Relaxed structures from a DFT study of CH3CH2CH2CH3 adsorbed on Si-terminated Mo3Si(110)

They can include metastable forms and reference structures, such as a clean host or a free molecule. Learned potentials proposed many of the starting structures, and made any amorphous part.

A slab (C4H10Mo48Si24), relaxed in rev-vdW-DF2 with the first 32 atoms held:
86
Lattice="11.9807 0 0 -3.9936 11.2955 0 0 0 25" pbc="T T F"
Si 5.99 0 6
Si 9.984 1.412 6
Si 1.997 2.824 6
Si 5.99 4.236 6
Si -1.997 5.648 6
Si 1.997 7.06 6
Si 5.99 8.472 6
Si -1.997 9.884 6
Mo 0.499 0.706 6.865
Mo 3.494 0.706 6.865
Mo -0.499 3.53 6.865
Mo 8.486 3.53 6.865
Mo 4.493 6.354 6.865
Mo 7.488 6.354 6.865
Mo 0.499 9.178 6.865
Mo 3.494 9.178 6.865
Mo 7.987 0.706 7.729
Mo 5.99 2.118 7.729
Mo 3.994 3.53 7.729
Mo 1.997 4.942 7.729
Mo 0 6.354 7.729
Mo -1.997 7.766 7.729
Mo 7.987 9.178 7.729
Mo 5.99 10.589 7.729
Mo 1.498 2.118 8.594
Mo 10.483 2.118 8.594
Mo 6.489 4.942 8.594
Mo 9.485 4.942 8.594
Mo 2.496 7.766 8.594
Mo 5.491 7.766 8.594
Mo -1.498 10.589 8.594
Mo 1.498 10.589 8.594
Si 0.008 0.01 9.443
Si 3.984 1.398 9.437
Si 7.997 2.836 9.438
Si -0.01 4.222 9.437
Si 4.003 5.661 9.436
Si 7.977 7.046 9.438
Si 0.008 8.485 9.438
Si 3.985 9.87 9.438
Mo 9.429 0.62 10.317
Mo 6.55 0.791 10.318
Mo 5.431 3.444 10.317
Mo 2.556 3.615 10.316
Mo 1.437 6.268 10.317
Mo -1.437 6.438 10.318
Mo -2.559 9.096 10.315
Mo 6.551 9.264 10.321
Mo 1.995 0.707 11.164
Mo 0 2.117 11.16
Mo 9.985 3.529 11.162
Mo 7.987 4.939 11.162
Mo 5.99 6.352 11.161
Mo 3.992 7.764 11.161
Mo 1.995 9.176 11.161
Mo 0 10.59 11.161
Mo 4.447 2.053 12.105
Mo 7.53 2.182 12.107
Mo 0.454 4.876 12.105
Mo 3.541 5.008 12.103
Mo 8.438 7.696 12.096
Mo -0.453 7.827 12.106
Mo 4.442 10.52 12.097
Mo 7.531 10.652 12.142
Si 6.033 0.062 12.688
Si 9.932 1.35 12.683
Si 2.044 2.888 12.683
Si 5.945 4.171 12.688
Si -1.952 5.71 12.688
Si 1.951 6.995 12.688
Si 6.032 8.533 12.685
Si -2.036 9.815 12.678
H 7.644 10.698 14.568
H 0.413 1.881 14.873
H 7.117 8.499 15.648
H 8.881 8.715 15.571
H -2.146 11.185 15.57
C 7.767 10.584 15.68
C 0.652 1.665 15.927
C 7.954 9.112 16.017
C 0.935 0.178 16.125
H 6.815 10.957 16.098
H 1.513 2.286 16.211
H -0.211 1.987 16.531
H 8.02 8.972 17.107
H -2.843 11.272 17.189

A slab (C4H10Mo48Si24), relaxed in rev-vdW-DF2 with the first 32 atoms held:
86
Lattice="11.9807 0 0 -3.9936 11.2955 0 0 0 25" pbc="T T F"
Si 5.99 0 6
Si 9.984 1.412 6
Si 1.997 2.824 6
Si 5.99 4.236 6
Si -1.997 5.648 6
Si 1.997 7.06 6
Si 5.99 8.472 6
Si -1.997 9.884 6
Mo 0.499 0.706 6.865
Mo 3.494 0.706 6.865
Mo -0.499 3.53 6.865
Mo 8.486 3.53 6.865
Mo 4.493 6.354 6.865
Mo 7.488 6.354 6.865
Mo 0.499 9.178 6.865
Mo 3.494 9.178 6.865
Mo 7.987 0.706 7.729
Mo 5.99 2.118 7.729
Mo 3.994 3.53 7.729
Mo 1.997 4.942 7.729
Mo 0 6.354 7.729
Mo -1.997 7.766 7.729
Mo 7.987 9.178 7.729
Mo 5.99 10.589 7.729
Mo 1.498 2.118 8.594
Mo 10.483 2.118 8.594
Mo 6.489 4.942 8.594
Mo 9.485 4.942 8.594
Mo 2.496 7.766 8.594
Mo 5.491 7.766 8.594
Mo -1.498 10.589 8.594
Mo 1.498 10.589 8.594
Si 0.01 0.015 9.438
Si 3.984 1.399 9.438
Si 7.997 2.838 9.438
Si -0.01 4.221 9.438
Si 4.003 5.661 9.438
Si 7.978 7.046 9.438
Si 0.009 8.485 9.437
Si 3.985 9.871 9.438
Mo 9.424 0.62 10.32
Mo 6.55 0.791 10.316
Mo 5.431 3.445 10.318
Mo 2.556 3.615 10.318
Mo 1.437 6.269 10.315
Mo -1.437 6.439 10.319
Mo -2.555 9.093 10.318
Mo 6.55 9.264 10.314
Mo 1.997 0.706 11.164
Mo 0 2.118 11.164
Mo 9.984 3.529 11.164
Mo 7.988 4.942 11.164
Mo 5.991 6.354 11.162
Mo 3.994 7.767 11.162
Mo 1.997 9.178 11.159
Mo 0.001 10.59 11.161
Mo 4.446 2.055 12.106
Mo 7.534 2.183 12.105
Mo 0.454 4.878 12.104
Mo 3.54 5.006 12.105
Mo 8.443 7.701 12.106
Mo -0.452 7.831 12.107
Mo 4.445 10.523 12.112
Mo 7.533 10.653 12.105
Si 6.032 0.067 12.683
Si 9.938 1.346 12.691
Si 2.041 2.888 12.689
Si 5.945 4.173 12.689
Si -1.95 5.712 12.69
Si 1.954 6.995 12.681
Si 6.04 8.534 12.68
Si -2.041 9.821 12.688
H 3.502 9.335 14.764
H 0.911 9.486 14.822
H 4.67 7.181 15.35
H 2.109 7.367 15.486
H 5.669 8.579 15.815
C 3.516 8.97 15.812
C 0.969 9.166 15.876
C 4.721 8.057 16.018
C 2.187 8.278 16.111
H 0.031 8.641 16.114
H 3.611 9.872 16.444
H 1.012 10.076 16.495
H 4.762 7.682 17.053
H 2.195 7.92 17.157

A slab (C4H10Mo48Si24), relaxed in rev-vdW-DF2 with the first 32 atoms held:
86
Lattice="11.9807 0 0 -3.9936 11.2955 0 0 0 25" pbc="T T F"
Si 5.99 0 6
Si 9.984 1.412 6
Si 1.997 2.824 6
Si 5.99 4.236 6
Si -1.997 5.648 6
Si 1.997 7.06 6
Si 5.99 8.472 6
Si -1.997 9.884 6
Mo 0.499 0.706 6.865
Mo 3.494 0.706 6.865
Mo -0.499 3.53 6.865
Mo 8.486 3.53 6.865
Mo 4.493 6.354 6.865
Mo 7.488 6.354 6.865
Mo 0.499 9.178 6.865
Mo 3.494 9.178 6.865
Mo 7.987 0.706 7.729
Mo 5.99 2.118 7.729
Mo 3.994 3.53 7.729
Mo 1.997 4.942 7.729
Mo 0 6.354 7.729
Mo -1.997 7.766 7.729
Mo 7.987 9.178 7.729
Mo 5.99 10.589 7.729
Mo 1.498 2.118 8.594
Mo 10.483 2.118 8.594
Mo 6.489 4.942 8.594
Mo 9.485 4.942 8.594
Mo 2.496 7.766 8.594
Mo 5.491 7.766 8.594
Mo -1.498 10.589 8.594
Mo 1.498 10.589 8.594
Si 0.009 0.012 9.438
Si 3.984 1.398 9.438
Si 7.996 2.837 9.438
Si -0.01 4.223 9.437
Si 4.004 5.662 9.438
Si 7.976 7.045 9.438
Si 0.01 8.485 9.438
Si 3.984 9.869 9.438
Mo 9.424 0.62 10.315
Mo 6.549 0.79 10.318
Mo 5.431 3.445 10.318
Mo 2.556 3.615 10.316
Mo 1.438 6.268 10.319
Mo -1.438 6.438 10.318
Mo -2.558 9.092 10.314
Mo 6.55 9.264 10.321
Mo 1.995 0.705 11.162
Mo -0.001 2.117 11.159
Mo 9.984 3.53 11.16
Mo 7.986 4.941 11.163
Mo 5.99 6.354 11.164
Mo 3.994 7.766 11.164
Mo 1.996 9.177 11.163
Mo 0 10.589 11.162
Mo 4.447 2.053 12.105
Mo 7.531 2.183 12.106
Mo 0.453 4.875 12.106
Mo 3.539 5.005 12.105
Mo 8.441 7.702 12.104
Mo -0.453 7.828 12.106
Mo 4.446 10.524 12.104
Mo 7.534 10.658 12.114
Si 6.034 0.063 12.689
Si 9.931 1.35 12.679
Si 2.042 2.885 12.683
Si 5.944 4.173 12.689
Si -1.953 5.71 12.688
Si 1.952 6.994 12.69
Si 6.037 8.538 12.691
Si -2.039 9.815 12.678
H 0.177 0.491 14.738
H -0.731 2.95 14.788
H 1.643 2.393 15.446
H -1.439 11.276 15.418
C 0.5 0.597 15.796
C -0.402 2.99 15.84
H -2.523 9.932 15.855
C 0.792 2.07 16.078
H -0.158 4.039 16.07
C -2.292 10.99 16.056
H 11.62 0.268 16.405
H 10.72 2.699 16.466
H 1.141 2.172 17.121
H -1.96 11.066 17.103

A slab (C4H10Mo48Si24), relaxed in rev-vdW-DF2 with the first 32 atoms held:
86
Lattice="11.9807 0 0 -3.9936 11.2955 0 0 0 25" pbc="T T F"
Si 5.99 0 6
Si 9.984 1.412 6
Si 1.997 2.824 6
Si 5.99 4.236 6
Si -1.997 5.648 6
Si 1.997 7.06 6
Si 5.99 8.472 6
Si -1.997 9.884 6
Mo 0.499 0.706 6.865
Mo 3.494 0.706 6.865
Mo -0.499 3.53 6.865
Mo 8.486 3.53 6.865
Mo 4.493 6.354 6.865
Mo 7.488 6.354 6.865
Mo 0.499 9.178 6.865
Mo 3.494 9.178 6.865
Mo 7.987 0.706 7.729
Mo 5.99 2.118 7.729
Mo 3.994 3.53 7.729
Mo 1.997 4.942 7.729
Mo 0 6.354 7.729
Mo -1.997 7.766 7.729
Mo 7.987 9.178 7.729
Mo 5.99 10.589 7.729
Mo 1.498 2.118 8.594
Mo 10.483 2.118 8.594
Mo 6.489 4.942 8.594
Mo 9.485 4.942 8.594
Mo 2.496 7.766 8.594
Mo 5.491 7.766 8.594
Mo -1.498 10.589 8.594
Mo 1.498 10.589 8.594
Si 0.009 0.013 9.438
Si 3.985 1.399 9.437
Si 7.996 2.837 9.438
Si -0.01 4.222 9.438
Si 4.004 5.662 9.438
Si 7.977 7.046 9.438
Si 0.01 8.485 9.438
Si 3.984 9.869 9.438
Mo 9.425 0.62 10.315
Mo 6.549 0.79 10.318
Mo 5.431 3.445 10.319
Mo 2.556 3.615 10.315
Mo 1.438 6.269 10.318
Mo -1.438 6.438 10.318
Mo -2.557 9.092 10.316
Mo 6.55 9.263 10.32
Mo 1.997 0.705 11.159
Mo 0 2.117 11.162
Mo 9.984 3.53 11.163
Mo 7.986 4.941 11.164
Mo 5.99 6.354 11.164
Mo 3.994 7.766 11.164
Mo 1.997 9.177 11.163
Mo 0 10.589 11.161
Mo 4.446 2.053 12.107
Mo 7.532 2.183 12.106
Mo 0.454 4.878 12.105
Mo 3.54 5.006 12.104
Mo 8.441 7.7 12.104
Mo -0.452 7.829 12.106
Mo 4.448 10.526 12.105
Mo 7.536 10.656 12.112
Si 6.035 0.062 12.687
Si 9.935 1.349 12.681
Si 2.039 2.888 12.681
Si 5.944 4.171 12.69
Si -1.952 5.71 12.689
Si 1.952 6.995 12.689
Si 6.037 8.537 12.691
Si -2.038 9.816 12.682
H 3.132 0.446 14.804
H 0.531 0.457 14.777
H -0.755 2.531 15.407
H 1.817 2.498 15.475
C 0.516 0.813 15.827
C 3.073 0.776 15.855
H 10.325 1.068 15.873
H 3.979 1.364 16.069
C 1.804 1.587 16.105
C 11.241 1.646 16.066
H -3.501 11.199 16.454
H -0.893 11.169 16.486
H 1.79 1.949 17.148
H 11.196 2.007 17.105

A slab (C4H10Mo48Si24), relaxed in rev-vdW-DF2 with the first 32 atoms held:
86
Lattice="11.9807 0 0 -3.9936 11.2955 0 0 0 25" pbc="T T F"
Si 5.99 0 6
Si 9.984 1.412 6
Si 1.997 2.824 6
Si 5.99 4.236 6
Si -1.997 5.648 6
Si 1.997 7.06 6
Si 5.99 8.472 6
Si -1.997 9.884 6
Mo 0.499 0.706 6.865
Mo 3.494 0.706 6.865
Mo -0.499 3.53 6.865
Mo 8.486 3.53 6.865
Mo 4.493 6.354 6.865
Mo 7.488 6.354 6.865
Mo 0.499 9.178 6.865
Mo 3.494 9.178 6.865
Mo 7.987 0.706 7.729
Mo 5.99 2.118 7.729
Mo 3.994 3.53 7.729
Mo 1.997 4.942 7.729
Mo 0 6.354 7.729
Mo -1.997 7.766 7.729
Mo 7.987 9.178 7.729
Mo 5.99 10.589 7.729
Mo 1.498 2.118 8.594
Mo 10.483 2.118 8.594
Mo 6.489 4.942 8.594
Mo 9.485 4.942 8.594
Mo 2.496 7.766 8.594
Mo 5.491 7.766 8.594
Mo -1.498 10.589 8.594
Mo 1.498 10.589 8.594
Si 0.009 0.012 9.439
Si 3.984 1.399 9.438
Si 7.997 2.837 9.437
Si -0.009 4.224 9.439
Si 4.003 5.663 9.438
Si 7.977 7.047 9.438
Si 0.01 8.485 9.438
Si 3.983 9.868 9.438
Mo 9.425 0.62 10.313
Mo 6.549 0.791 10.317
Mo 5.431 3.445 10.317
Mo 2.555 3.616 10.314
Mo 1.437 6.268 10.321
Mo -1.437 6.438 10.317
Mo -2.557 9.094 10.317
Mo 6.55 9.264 10.321
Mo 1.995 0.705 11.162
Mo 0 2.118 11.162
Mo 9.985 3.531 11.162
Mo 7.986 4.941 11.162
Mo 5.99 6.355 11.163
Mo 3.993 7.766 11.164
Mo 1.996 9.177 11.163
Mo 0 10.59 11.162
Mo 4.449 2.054 12.106
Mo 7.531 2.183 12.105
Mo 0.454 4.877 12.117
Mo 3.541 5.007 12.102
Mo 8.439 7.703 12.105
Mo -0.453 7.83 12.104
Mo 4.445 10.525 12.101
Mo 7.531 10.655 12.116
Si 6.035 0.063 12.688
Si 9.932 1.351 12.677
Si 2.048 2.885 12.677
Si 5.945 4.173 12.688
Si -1.956 5.715 12.683
Si 1.951 6.994 12.692
Si 6.035 8.538 12.691
Si -2.04 9.819 12.685
H 0.331 4.296 14.941
H 1.153 1.858 15.029
H 7.503 11.246 15.019
H 10.669 2.396 15.068
C 0.112 0.189 15.92
C 0.529 1.656 15.922
C -0.653 2.623 15.93
C -0.235 4.088 15.87
H -1.102 4.765 15.887
H -3.012 10.81 15.928
H 0.424 4.354 16.711
H 1.176 1.863 16.793
H 10.713 2.443 16.831
H 7.471 11.243 16.792
